Relaxed structures from a DFT study of these cases:
- an O vacancy with added F near the interface of amorphous Al2O3 on amorphous In3GaZn2O8
- an O vacancy near the interface of amorphous Al2O3 on amorphous In3GaZn2O8

They can include metastable forms and reference structures, such as a clean host or a free molecule. Learned potentials proposed many of the starting structures, and made any amorphous part.

A periodic cell (Al52Ga10In30O157Zn20, charge +1, net moment 1 μB), relaxed in r2SCAN:
269
Lattice="11 0 0 0 11 0 0 0 26.1985" pbc="T T T"
O 7.572 9.413 0.236
O 0.379 10.01 0.217
In 8.263 3.477 0.395
In 2.594 3.684 0.606
O 5.553 7.094 0.581
Zn 6.977 0.186 0.791
Zn 3.674 0.28 0.762
O 9.244 5.147 0.998
Ga 5.751 5.209 1.022
O 6.017 3.139 1.124
In 3.5 7.4 1.131
In 9.428 9.073 1.082
O 1.351 7.678 1.194
O 3.877 5.157 1.407
In 0.118 5.975 1.427
Zn 0.085 2.4 1.621
O 9.22 2.211 1.708
O 3.298 9.629 1.744
O 3.31 1.993 1.885
Zn 1.363 9.684 1.971
O 1.062 3.959 2.28
O 5.868 0.081 2.402
O 9.447 7.459 2.406
O 0.881 0.77 2.573
O 8.858 10.502 2.561
O 6.533 5.59 2.737
Zn 8.461 5.706 2.695
In 5.351 2.087 2.769
O 3.989 7.208 3.189
Zn 4.121 5.127 3.409
Ga 10.327 0.092 3.498
Ga 2.359 1.537 3.464
Zn 8.883 2.712 3.525
O 0.564 6.487 3.637
O 0.225 9.42 3.612
In 4.295 9.448 3.574
O 7.173 1.95 3.932
O 9.432 4.492 4.018
Ga 10.18 7.712 4.116
In 7.27 10.697 4.146
O 4.704 3.467 4.189
O 6.154 8.926 4.237
O 3.583 0.377 4.263
In 0.636 4.411 4.33
Zn 2.321 7.09 4.267
In 6.378 6.868 4.54
O 10.04 1.489 4.62
O 2.654 5.261 4.82
O 1.773 2.558 4.889
O 8.511 7.119 5.004
O 2.926 8.705 5.182
Zn 1.158 9.476 5.343
In 6.31 2.873 5.612
O 8.823 10.178 5.587
O 6.813 4.987 5.687
O 10.814 8.101 5.896
Zn 4.308 0.535 6.039
O 6.351 0.534 6.008
In 8.926 5.017 6.049
In 3.128 3.883 6.202
O 0.078 4.83 6.332
O 5.133 6.923 6.252
In 9.121 1.058 6.489
Zn 1.163 1.575 6.516
O 4.52 2.398 6.651
O 8.12 2.978 6.775
In 8.833 8.424 6.828
O 1.209 10.645 6.82
Zn 0.352 6.571 7.061
In 3.844 8.249 7.076
Zn 5.82 5.48 7.32
O 10.617 1.882 7.573
O 9.312 6.452 7.648
O 4.287 10.304 7.583
O 2.091 2.856 7.734
O 1.735 7.776 7.861
O 7.117 8.81 7.962
In 6.384 10.827 8.037
O 4.132 4.738 8.108
Ga 0.85 9.483 8.168
O 8.299 0.614 8.427
In 3.967 2.586 8.729
O 10.101 9.197 8.764
In 7.722 2.828 8.868
O 5.9 1.754 9.032
In 0.338 3.092 9.049
O 6.762 4.906 8.973
O 4.324 7.999 9.167
Zn 8.603 5.658 9.261
O 9.408 3.914 9.688
Zn 2.211 7.557 9.808
In 6.488 8.127 9.808
O 1.708 9.711 9.795
In 3.828 10.109 9.753
O 3.197 1.091 9.951
In 4.737 5.319 10.069
In 9.229 0.177 10.207
Ga 10.072 8.149 10.346
O 5.947 10.137 10.257
O 1.716 3.889 10.377
O 8.441 7.249 10.426
O 10.794 1.474 10.454
Zn 1.439 0.512 10.626
O 0.456 7.018 10.636
O 4.528 3.35 10.787
O 7.91 1.79 10.92
Zn 5.937 1.95 11.082
O 3.144 6.408 11.078
O 5.955 6.621 11.234
O 9.778 9.607 11.532
Ga 2.837 2.914 11.553
In 9.263 3.063 11.821
In 1.321 5.49 11.881
O 3.571 9.522 11.909
Zn 7.818 6.464 12.2
Zn 5.393 10.433 12.245
O 2.049 1.399 12.279
In 4.43 7.523 12.395
O 10.774 4.187 12.501
O 7.929 4.582 12.647
O 5.434 1.224 12.809
O 2.743 4.217 12.837
O 6.006 8.813 12.956
O 9.96 1.567 13.336
Ga 9.802 9.054 13.337
O 8.513 7.734 13.5
Ga 0.802 1.514 13.584
In 2.377 9.484 13.629
O 0.492 8.49 13.794
O 3.258 7.551 14.031
O 0.81 5.848 14.12
Al 0.009 4.323 14.225
Al 7.275 4.303 14.242
Zn 3.65 4.543 14.372
O 5.552 4.704 14.357
O 1.27 0.02 14.54
Ga 5.918 1.527 14.557
O 7.486 2.558 14.636
O 1.003 2.955 14.701
In 7.042 8.793 14.682
O 9.218 10.05 14.807
Al 0.576 7.269 15.09
In 9.137 1.26 15.234
O 6.473 10.939 15.332
O 9.712 4.488 15.399
O 7.473 5.699 15.431
O 2.988 9.418 15.719
Al 5.69 5.729 15.92
O 5.564 7.618 15.866
Al 3.522 7.668 15.886
O 3.875 5.846 15.97
O 9.987 7.527 15.981
Al 9.06 6.016 16.097
O 2.99 3.591 16.235
Al 1.772 10.585 16.236
O 1.769 6.992 16.339
Al 1.289 2.661 16.45
Al 9.534 9.35 16.489
O 10.51 2.098 16.675
Al 2.307 5.286 16.736
O 2.196 1.19 16.792
O 7.726 8.905 16.765
Al 4.508 3.057 16.906
O 0.24 9.864 16.937
O 5.79 4.203 17.05
O 8.562 0.22 17.063
O 0.742 4.322 17.095
Al 6.802 10.665 17.073
Al 9.911 3.717 17.239
O 8.163 3.007 17.592
Al 6.259 8.055 17.557
O 5.408 9.729 17.578
O 9.024 5.286 17.71
O 3.824 7.747 17.91
Al 7.303 4.573 17.986
O 6.662 6.347 17.962
Al 8.24 1.45 18.334
O 4.323 2.059 18.288
O 2.525 10.319 18.255
O 2.583 5.287 18.484
Al 3.973 9.387 18.468
O 6.612 0.795 18.599
Al 2.703 1.188 18.595
Al 0.784 9.642 18.662
O 1.51 2.501 18.849
Al 2.671 6.945 19.004
O 10.296 3.498 19.125
Al 1.139 4.342 19.107
O 1.333 8.057 19.209
O 10.077 9.082 19.2
O 6.742 8.405 19.288
O 0.115 5.779 19.481
O 9.3 1.063 19.637
Al 10.948 1.869 19.605
O 0.578 0.11 19.68
Al 7.225 6.715 19.709
Al 5.27 1.509 19.761
O 7.5 4.704 19.804
Al 9.471 5.035 19.861
Al 10.644 7.453 19.922
O 8.932 6.787 20.083
O 3.542 0.858 20.217
O 4.49 9.261 20.233
Al 9.55 10.393 20.27
Al 6.375 9.678 20.451
O 3.41 6.744 20.591
O 5.998 2.768 20.88
O 1.857 4.259 20.905
O 5.926 6.329 20.895
O 8.02 10.026 21.012
O 5.781 0.309 21.106
O 0.476 1.878 21.332
Al 6.169 4.571 21.274
Al 4.793 7.663 21.391
Al 3.788 10.513 21.391
Al 0.877 0.153 21.55
O 9.861 4.61 21.576
O 0.144 7.456 21.64
O 2.097 9.877 21.572
Al 2.945 5.437 21.661
O 10.353 10.358 21.838
O 6.181 8.709 22.033
Al 1.406 3.069 22.117
Al 6.591 1.608 22.231
O 4.377 4.493 22.172
Al 1.702 8.127 22.412
Al 0.098 5.736 22.483
O 3.581 8.226 22.636
O 8.232 2.241 22.672
Al 7.627 9.504 22.66
O 7.204 4.786 22.796
O 1.863 6.255 22.793
Al 8.861 4.063 22.939
O 2.789 2.333 22.983
O 4.08 10.928 23.169
O 0.648 4.013 23.337
O 7.035 0.02 23.476
O 1.024 0.378 23.474
Al 4.182 3.309 23.468
Al 10.436 9.925 23.517
O 5.632 2.309 23.616
O 8.983 8.826 23.552
O 9.803 5.818 23.746
Al 2.694 0.769 23.845
O 0.766 8.764 23.897
O 5.016 6.397 23.993
Al 6.55 5.694 24.192
Al 4.13 7.84 24.243
Al 8.625 1.517 24.265
Al 5.452 10.746 24.305
Al 9.241 7.285 24.462
O 9.851 0.281 24.623
O 9.377 3.303 24.599
O 5.37 9.051 24.816
O 7.539 7.033 24.855
Al 0.1 3.801 24.967
O 4.038 3.319 25.253
Al 0.588 0.551 25.369
O 2.815 7.956 25.382
O 2.416 0.505 25.527
Al 5.72 2.531 25.545
O 6.58 4.534 25.534
O 7.486 1.737 25.626
Al 1.029 8.339 25.654
O 5.221 0.707 25.787
O 10.275 7.691 25.826
Al 6.541 8.155 25.817
O 0.542 2.285 25.866
O 1.032 4.913 25.971

A periodic cell (Al52Ga10In30O157Zn20, charge +1, net moment 1 μB), relaxed in r2SCAN:
269
Lattice="11 0 0 0 11 0 0 0 26.1985" pbc="T T T"
O 7.555 9.458 0.231
O 0.359 10.052 0.196
In 8.278 3.497 0.379
In 2.579 3.724 0.618
O 5.575 7.146 0.639
Zn 3.628 0.316 0.748
Zn 6.95 0.222 0.788
Ga 5.754 5.247 1.041
O 9.247 5.165 1.006
O 5.992 3.164 1.145
In 3.493 7.427 1.081
In 9.411 9.095 1.065
O 1.34 7.71 1.151
O 3.875 5.192 1.407
In 0.112 6.007 1.399
Zn 0.075 2.412 1.601
O 9.209 2.219 1.704
O 3.291 9.654 1.717
O 3.314 2.013 1.894
Zn 1.355 9.697 1.939
O 1.061 3.967 2.259
O 5.871 0.087 2.42
O 9.448 7.479 2.398
O 0.878 0.776 2.552
O 8.866 10.502 2.567
Zn 8.471 5.713 2.7
In 5.347 2.099 2.784
O 6.538 5.596 2.762
O 3.963 7.236 3.153
Ga 2.361 1.519 3.446
Zn 4.129 5.156 3.402
Ga 10.342 0.089 3.487
Zn 8.888 2.705 3.522
In 4.309 9.441 3.536
O 0.572 6.492 3.613
O 0.247 9.423 3.607
O 7.175 1.949 3.937
O 9.45 4.484 4.008
Ga 10.194 7.721 4.104
In 7.283 10.678 4.132
O 4.707 3.494 4.216
Zn 2.325 7.098 4.249
O 6.157 8.914 4.236
O 3.583 0.36 4.255
In 0.652 4.417 4.307
O 10.044 1.473 4.62
In 6.41 6.865 4.551
O 2.658 5.269 4.819
O 1.78 2.55 4.863
O 8.537 7.103 5.003
O 2.961 8.696 5.184
Zn 1.191 9.462 5.328
In 6.342 2.852 5.628
O 8.838 10.133 5.581
O 6.853 4.961 5.686
O 10.845 8.084 5.889
Zn 4.344 0.479 6.019
O 6.391 0.493 6.005
In 8.958 4.992 6.04
In 3.178 3.829 6.132
O 0.102 4.795 6.321
O 5.169 6.901 6.263
In 9.125 1.009 6.476
Zn 1.181 1.539 6.469
O 4.548 2.338 6.626
O 8.161 2.942 6.779
In 8.864 8.389 6.832
O 1.253 10.615 6.817
Zn 0.393 6.541 7.033
In 3.87 8.229 7.07
Zn 5.86 5.444 7.308
O 10.643 1.804 7.553
O 9.357 6.422 7.641
O 4.314 10.285 7.593
O 2.126 2.815 7.689
O 1.768 7.741 7.843
O 7.146 8.742 7.977
In 6.428 10.766 8.024
O 4.188 4.672 8.084
Ga 0.881 9.443 8.152
O 8.343 0.552 8.434
In 3.996 2.525 8.692
O 10.143 9.148 8.781
In 7.794 2.778 8.87
O 6.842 4.831 8.942
O 5.947 1.705 8.98
In 0.377 3.009 8.999
Zn 8.66 5.621 9.244
O 4.321 7.984 9.181
O 9.501 3.894 9.714
Zn 2.289 7.506 9.781
In 6.512 8.079 9.836
O 1.744 9.68 9.778
In 3.858 10.094 9.761
O 3.206 1.091 10.006
In 4.841 5.192 10.036
In 9.267 0.127 10.224
O 5.987 10.101 10.23
Ga 10.147 8.079 10.348
O 1.76 3.684 10.376
O 8.499 7.197 10.436
O 10.823 1.44 10.465
Zn 1.429 0.423 10.649
O 0.542 6.94 10.611
O 4.594 3.261 10.762
O 7.995 1.785 10.908
Zn 6.013 1.842 10.998
O 3.195 6.257 11.018
O 5.994 6.503 11.188
Ga 2.942 2.691 11.53
O 9.871 9.541 11.553
In 1.432 5.282 11.716
In 9.367 3.083 11.831
O 3.594 9.408 11.886
Zn 7.869 6.355 12.159
Zn 5.445 10.28 12.236
O 2.07 1.233 12.326
In 4.409 7.381 12.351
O 5.398 1.1 12.643
O 10.77 4.419 12.627
O 7.93 4.493 12.658
O 2.757 4.005 12.842
O 6.078 8.597 12.77
O 10.003 1.593 13.328
Ga 9.876 8.972 13.347
O 8.604 7.619 13.491
Ga 0.836 1.411 13.634
In 2.402 9.419 13.61
O 0.535 8.27 13.803
O 3.276 7.515 14.019
Al 0.029 4.241 14.345
Al 7.275 4.177 14.256
Ga 5.893 1.382 14.394
O 5.524 4.504 14.381
Zn 3.664 4.018 14.46
O 1.236 10.879 14.55
O 7.459 2.422 14.595
In 7.021 8.514 14.552
O 0.952 2.822 14.787
O 1.068 5.565 14.794
O 9.363 10.01 14.821
O 6.465 10.654 14.936
In 9.155 1.244 15.232
Al 0.647 7.22 15.22
O 9.59 4.37 15.359
O 7.394 5.636 15.416
O 3.068 9.402 15.684
Al 5.578 5.621 15.835
O 3.784 5.801 15.887
O 5.579 7.526 15.852
Al 3.578 7.645 15.877
O 10.004 7.383 15.982
Al 8.999 5.904 16.08
Al 1.817 10.518 16.249
O 2.873 3.581 16.282
Al 2.064 5.306 16.407
Al 9.631 9.138 16.384
O 1.822 7.144 16.534
Al 1.217 2.62 16.586
O 7.786 8.859 16.647
Al 6.809 10.468 16.641
O 2.122 1.133 16.826
O 10.415 2.064 16.764
O 0.253 9.761 16.926
O 8.177 0.453 16.971
O 0.609 4.338 17.142
Al 9.771 3.65 17.334
O 5.597 4.431 17.273
O 5.454 9.755 17.43
Al 6.272 8.051 17.569
Al 3.984 3.855 17.653
O 8.97 5.252 17.71
O 7.972 3.03 17.758
O 3.98 7.742 17.886
Al 7.214 4.655 18.107
O 6.789 6.456 18.082
O 2.568 10.267 18.193
O 2.713 5.151 18.313
Al 7.934 1.424 18.431
Al 4.047 9.414 18.398
O 4.159 2.354 18.524
Al 2.599 1.169 18.642
O 1.429 2.55 18.726
Al 0.825 9.636 18.662
Al 2.703 6.915 18.829
Al 1.082 4.348 19.048
O 6.441 0.675 19.061
O 10.225 3.513 19.172
O 1.376 8.035 19.173
O 10.133 9.115 19.239
O 6.776 8.582 19.275
O 0.135 5.799 19.445
O 9.288 0.996 19.478
Al 10.884 1.868 19.533
O 0.724 0.197 19.571
Al 7.275 6.901 19.772
Al 5.092 1.643 19.924
O 7.512 4.767 19.904
Al 9.448 5.072 19.889
Al 10.698 7.475 19.917
O 8.983 6.849 20.085
O 4.499 9.389 20.156
O 3.406 0.884 20.279
Al 6.361 10.028 20.297
Al 9.487 10.399 20.254
O 3.45 6.748 20.44
O 1.893 4.282 20.823
O 5.963 6.448 20.916
O 5.939 2.881 20.955
O 7.966 10.23 21.045
O 5.582 0.43 21.334
O 0.476 1.923 21.253
Al 6.185 4.683 21.311
Al 4.808 7.792 21.261
Al 3.801 10.549 21.448
Al 0.925 0.203 21.481
O 9.858 4.666 21.592
Al 2.954 5.507 21.583
O 0.146 7.493 21.631
O 2.096 9.877 21.557
O 10.392 10.409 21.752
O 6.127 8.851 21.969
Al 1.403 3.116 22.061
O 4.372 4.605 22.184
Al 6.517 1.717 22.285
Al 1.7 8.174 22.381
Al 0.099 5.781 22.494
O 3.601 8.21 22.562
Al 7.549 9.589 22.639
O 8.186 2.292 22.668
O 1.874 6.292 22.734
O 7.203 4.858 22.834
Al 8.844 4.097 22.943
O 2.793 2.413 22.965
O 0.652 4.05 23.304
O 3.996 10.922 23.261
O 1.015 0.447 23.428
Al 10.419 9.974 23.439
Al 4.153 3.426 23.492
O 8.951 8.884 23.469
O 7.027 0.091 23.55
O 5.598 2.411 23.671
O 9.821 5.881 23.756
Al 2.662 0.866 23.861
O 0.743 8.816 23.859
O 4.985 6.393 24.13
Al 8.545 1.495 24.241
Al 6.544 5.737 24.24
Al 4.123 7.865 24.197
Al 5.413 10.773 24.329
Al 9.224 7.361 24.416
O 9.827 0.305 24.567
O 9.355 3.348 24.58
O 5.359 9.07 24.805
Al 0.083 3.837 24.936
O 7.536 7.091 24.851
Al 0.54 0.593 25.338
O 4.003 3.373 25.279
O 2.796 8.012 25.332
O 2.362 0.597 25.536
O 7.464 1.772 25.64
Al 5.687 2.574 25.575
O 6.593 4.577 25.579
Al 1.008 8.393 25.617
O 5.194 0.744 25.807
O 0.476 2.32 25.844
O 10.251 7.754 25.792
Al 6.525 8.191 25.822
O 1.021 4.941 25.95

A periodic cell (Al52Ga10In30O157Zn20, charge +1, net moment 1 μB), relaxed in r2SCAN:
269
Lattice="11 0 0 0 11 0 0 0 26.1985" pbc="T T T"
O 7.546 9.469 0.244
O 0.34 10.059 0.212
In 8.239 3.513 0.411
In 2.558 3.737 0.647
O 5.54 7.15 0.616
Zn 6.953 0.234 0.822
Zn 3.611 0.328 0.78
O 9.228 5.181 1.005
Ga 5.731 5.262 1.051
In 3.47 7.447 1.111
In 9.4 9.104 1.088
O 5.98 3.183 1.154
O 1.321 7.723 1.167
O 3.854 5.21 1.418
In 0.095 6.019 1.432
Zn 0.05 2.421 1.633
O 9.183 2.233 1.715
O 3.276 9.664 1.742
O 3.293 2.031 1.909
Zn 1.341 9.711 1.964
O 1.037 3.981 2.276
O 5.85 0.11 2.426
O 9.444 7.488 2.414
O 0.863 0.786 2.561
O 8.849 10.523 2.568
Zn 8.456 5.73 2.711
In 5.33 2.117 2.798
O 6.525 5.627 2.756
O 3.945 7.253 3.175
Zn 4.118 5.182 3.418
Ga 10.322 0.095 3.505
Ga 2.338 1.537 3.466
Zn 8.868 2.733 3.536
O 0.566 6.513 3.631
O 0.237 9.439 3.63
In 4.283 9.453 3.575
O 7.161 1.969 3.941
O 9.437 4.511 4.013
Ga 10.187 7.737 4.127
In 7.261 10.7 4.147
O 4.702 3.521 4.209
O 6.153 8.923 4.208
O 3.553 0.374 4.269
In 0.642 4.434 4.326
Zn 2.313 7.122 4.294
O 10.046 1.507 4.605
In 6.402 6.887 4.568
O 2.65 5.29 4.826
O 1.769 2.576 4.878
O 8.53 7.132 5.017
O 2.951 8.715 5.224
Zn 1.181 9.484 5.365
In 6.319 2.878 5.629
O 8.839 10.163 5.567
O 6.837 4.997 5.681
O 10.836 8.109 5.908
Zn 4.307 0.502 6.042
O 6.342 0.492 5.987
In 8.947 5.013 6.053
In 3.158 3.877 6.167
O 0.095 4.835 6.324
O 5.171 6.957 6.293
In 9.15 1.048 6.462
Zn 1.183 1.577 6.503
O 4.522 2.372 6.616
O 8.146 2.964 6.742
In 8.854 8.421 6.845
O 1.227 10.65 6.848
Zn 0.382 6.574 7.057
In 3.882 8.27 7.136
Zn 5.857 5.486 7.317
O 10.634 1.892 7.549
O 4.286 10.314 7.617
O 2.118 2.851 7.708
O 9.358 6.451 7.651
O 1.776 7.772 7.87
O 7.168 8.759 8.034
In 6.411 10.773 8.011
O 4.172 4.719 8.075
Ga 0.923 9.487 8.206
O 8.337 0.566 8.366
In 3.988 2.559 8.694
In 7.77 2.775 8.839
O 10.166 9.192 8.806
O 5.932 1.73 8.928
O 6.828 4.824 8.916
In 0.384 3.048 9.046
Zn 8.63 5.613 9.226
O 4.351 8.061 9.277
O 9.452 3.868 9.667
Zn 2.276 7.513 9.795
O 1.785 9.688 9.838
In 3.919 10.15 9.86
O 3.21 1.118 9.992
In 4.841 5.197 10.038
In 6.557 8.202 9.966
In 9.274 0.076 10.13
O 6.034 10.248 10.208
Ga 10.148 8.072 10.343
O 10.811 1.41 10.423
O 1.809 3.76 10.373
O 8.505 7.196 10.418
O 0.532 6.945 10.636
Zn 1.451 0.469 10.653
O 4.622 3.257 10.742
Zn 5.968 1.681 10.95
O 7.956 1.671 10.856
O 3.187 6.291 11.023
O 6.013 6.481 11.169
Ga 2.969 2.768 11.535
O 9.824 9.53 11.524
In 9.307 2.933 11.761
In 1.407 5.335 11.822
O 3.682 9.558 12.004
Zn 7.897 6.28 12.083
In 4.43 7.504 12.214
O 2.098 1.306 12.31
O 10.822 4.085 12.415
O 7.929 4.441 12.575
O 6.198 8.622 12.558
O 5.339 1.254 12.732
Zn 5.506 10.388 12.741
O 2.834 4.09 12.84
O 10.026 1.461 13.288
Ga 9.863 8.98 13.298
O 8.66 7.538 13.463
Ga 0.852 1.442 13.598
In 2.409 9.437 13.629
O 0.556 8.373 13.76
O 3.415 7.51 13.977
Al 10.955 4.213 14.144
O 0.875 5.672 14.12
Ga 5.808 2.005 14.335
O 5.645 3.899 14.299
Al 7.511 4.157 14.261
Zn 3.819 4.54 14.302
In 6.995 8.336 14.438
O 7.622 2.381 14.599
O 1.289 10.94 14.563
O 0.91 2.87 14.749
O 6.383 10.39 14.704
O 9.391 9.969 14.806
O 9.411 4.446 14.985
Al 0.645 7.12 15.005
In 9.21 1.15 15.19
O 7.267 5.704 15.308
O 3.033 9.366 15.697
Al 3.591 7.625 15.824
O 3.987 5.749 15.893
Al 8.963 5.894 15.909
O 10.049 7.312 15.901
O 5.585 7.624 15.911
O 1.864 6.936 16.244
O 2.93 3.543 16.304
Al 5.734 5.798 16.321
Al 9.674 9.053 16.318
Al 1.8 10.516 16.252
Al 6.767 10.405 16.377
Al 1.206 2.645 16.519
O 7.848 8.805 16.617
O 10.4 2.074 16.731
Al 2.276 5.222 16.672
O 8.052 0.434 16.859
O 2.056 1.137 16.855
O 0.244 9.736 16.932
Al 4.442 3.002 16.992
O 0.599 4.342 17.029
O 5.734 4.17 17.205
Al 9.785 3.588 17.431
O 5.519 9.783 17.427
O 8.877 5.157 17.504
Al 6.395 8.139 17.558
O 8.034 2.902 17.871
O 6.615 6.364 17.935
O 3.888 7.747 17.866
Al 7.264 4.473 18.12
O 2.574 10.247 18.184
Al 4.075 9.417 18.349
Al 7.944 1.261 18.409
O 4.263 1.965 18.352
O 2.533 5.314 18.426
Al 2.531 1.113 18.686
Al 0.815 9.632 18.666
O 1.446 2.592 18.779
Al 2.706 6.971 18.946
Al 1.111 4.387 19.11
O 6.504 0.572 19.164
O 10.213 3.511 19.209
O 1.325 8.018 19.155
O 6.788 8.483 19.276
O 10.136 9.113 19.276
O 9.34 0.918 19.435
O 0.039 5.773 19.455
O 0.804 0.225 19.553
Al 10.904 1.864 19.551
Al 7.212 6.781 19.744
Al 5.107 1.535 19.931
O 7.498 4.783 19.871
Al 10.664 7.46 19.92
Al 9.443 5.057 19.988
O 8.926 6.825 20.051
O 4.511 9.378 20.136
O 3.381 0.908 20.34
Al 6.367 9.971 20.304
Al 9.467 10.364 20.29
O 3.412 6.79 20.546
O 5.915 2.843 20.936
O 1.832 4.321 20.901
O 5.899 6.389 20.888
O 7.958 10.191 21.077
O 0.45 1.917 21.279
Al 6.097 4.639 21.345
Al 4.799 7.777 21.309
O 5.561 0.379 21.373
Al 0.937 0.203 21.493
O 2.08 9.857 21.548
Al 3.79 10.526 21.47
O 0.143 7.451 21.633
O 9.831 4.645 21.655
Al 2.926 5.513 21.654
O 10.402 10.408 21.755
O 6.141 8.797 21.968
Al 1.365 3.112 22.106
O 4.34 4.57 22.203
Al 6.492 1.684 22.305
Al 1.688 8.175 22.405
Al 0.096 5.774 22.554
O 3.597 8.269 22.593
O 8.154 2.288 22.69
Al 7.529 9.572 22.674
O 7.162 4.853 22.833
O 1.87 6.312 22.815
O 2.752 2.408 23.002
Al 8.797 4.088 22.986
O 0.633 4.059 23.349
O 3.97 10.923 23.288
O 1 0.428 23.44
Al 4.121 3.402 23.523
O 8.951 8.896 23.487
Al 10.421 9.995 23.454
O 7.002 0.083 23.565
O 5.571 2.398 23.679
O 9.796 5.89 23.787
Al 2.637 0.857 23.89
O 0.726 8.813 23.871
O 4.965 6.415 24.069
Al 6.517 5.754 24.243
Al 4.108 7.886 24.222
Al 8.53 1.507 24.27
Al 9.209 7.375 24.442
Al 5.389 10.788 24.357
O 9.814 0.32 24.581
O 9.325 3.35 24.604
O 5.352 9.082 24.817
O 7.512 7.108 24.85
Al 0.052 3.848 24.98
O 3.985 3.378 25.301
Al 0.518 0.601 25.377
O 2.783 8.03 25.355
O 2.337 0.605 25.565
Al 5.666 2.577 25.595
O 6.564 4.593 25.577
Al 0.992 8.4 25.637
O 7.44 1.779 25.657
O 5.168 0.756 25.829
O 10.234 7.767 25.811
Al 6.514 8.207 25.84
O 0.449 2.328 25.869
O 1.002 4.954 25.976
